Relaxed surfaces of Sc4CN (C2/m)

Miller indices refer to the conventional cell with roughly a = 11.0 Å, b = 3.3 Å, c = 5.6 Å, beta = 99.9°. A slab's termination, or an adsorbate's site, needn't be the most stable one. Unless it was free, the lattice is the bulk crystal's, which may come from another functional.

A (100) slab (3 C, 3 N and 12 Sc atoms), relaxed in r2SCAN:
18
Lattice="3.2758 0 0 0 5.6627 0 0 0 28.1985" pbc="T T F"
Sc 0 0.024 7.458
Sc 1.638 2.804 7.503
C 1.638 4.716 8.648
N 0 1.887 8.704
Sc 1.638 0.953 9.914
Sc 0 3.761 9.93
Sc 0 1.875 12.88
Sc 1.638 4.726 12.856
N 1.638 0.941 14.099
C 0 3.772 14.099
Sc 0 0.006 15.318
Sc 1.638 2.818 15.343
Sc 1.638 0.928 18.284
Sc 0 3.782 18.269
N 0 5.656 19.494
C 1.638 2.828 19.551
Sc 0 1.857 20.741
Sc 1.638 4.74 20.696

A (201) slab (4 C, 4 N and 16 Sc atoms), relaxed in r2SCAN with the first 10 atoms held:
24
Lattice="3.2758 0 0 1.6379 8.5388 0 0 0 28.1599" pbc="T T F"
C 1.638 0.226 11.393
Sc 1.638 7.24 11.749
Sc 1.638 3.912 12.835
N 3.276 2.417 13.186
Sc 1.638 0.923 13.537
Sc 3.276 6.133 14.623
C 1.638 4.608 14.979
Sc 3.276 3.084 15.336
Sc 1.638 8.294 16.421
N 3.276 6.8 16.772
Sc 1.638 5.835 7.526
C 3.276 4.359 7.891
Sc 1.638 2.871 8.157
Sc 3.276 8.091 9.257
N 1.638 6.582 9.581
Sc 3.276 5.07 9.985
Sc 3.276 1.752 11.023
Sc 1.638 5.316 17.133
Sc 1.638 1.982 18.15
C 3.276 0.445 18.589
Sc 3.276 7.457 18.933
Sc 3.276 4.115 19.926
N 1.638 2.731 20.266
Sc 3.276 1.237 20.621

A (31-1) slab (5 C, 5 N and 20 Sc atoms), relaxed in r2SCAN:
30
Lattice="6.5419 0 0 3.2632 6.5978 0 0 0 24.3575" pbc="T T F"
Sc 1.652 1.825 7.519
Sc 4.894 1.835 7.53
N 3.259 3.279 7.643
C 6.556 3.278 7.599
Sc 4.898 4.84 7.643
Sc 8.184 4.843 7.685
Sc 3.259 3.418 9.839
Sc 6.549 3.395 9.835
C 4.906 4.958 9.847
N 8.172 4.96 9.851
Sc 3.259 6.526 9.896
Sc 6.544 6.513 9.917
Sc 4.914 5.058 12.12
Sc 8.158 5.068 12.1
C 0 0 12.179
N 3.271 0 12.179
Sc 4.892 1.54 12.237
Sc 1.647 1.53 12.258
Sc 3.261 0.084 14.44
Sc 6.546 0.072 14.461
N 1.633 1.638 14.506
C 4.899 1.64 14.511
Sc 3.256 3.203 14.522
Sc 6.546 3.18 14.519
Sc 1.621 1.755 16.673
Sc 4.907 1.758 16.714
N 6.546 3.319 16.714
C 3.249 3.319 16.758
Sc 4.912 4.763 16.828
Sc 8.153 4.773 16.838

A (101) slab (5 C, 5 N and 20 Sc atoms), relaxed in r2SCAN:
30
Lattice="3.2758 0 0 0 13.192 0 0 0 24.3278" pbc="T T F"
Sc 0 9.925 7.47
Sc 0 3.364 7.556
N 1.638 4.774 7.603
C 1.638 11.41 7.61
Sc 0 12.968 7.632
Sc 0 6.336 7.666
Sc 1.638 4.897 9.844
C 0 6.462 9.849
Sc 1.638 11.533 9.802
N 0 13.075 9.827
Sc 1.638 1.425 9.899
Sc 1.638 8.035 9.887
Sc 0 6.591 12.11
Sc 0 13.149 12.079
C 1.638 1.51 12.164
Sc 0 3.063 12.249
N 1.638 8.106 12.164
Sc 0 9.621 12.218
Sc 1.638 1.595 14.429
Sc 1.638 8.177 14.441
N 0 3.137 14.501
Sc 1.638 4.679 14.526
C 0 9.75 14.479
Sc 1.638 11.315 14.483
Sc 0 3.244 16.695
C 1.638 4.802 16.717
Sc 0 9.876 16.661
N 1.638 11.438 16.725
Sc 0 12.848 16.772
Sc 0 6.287 16.858
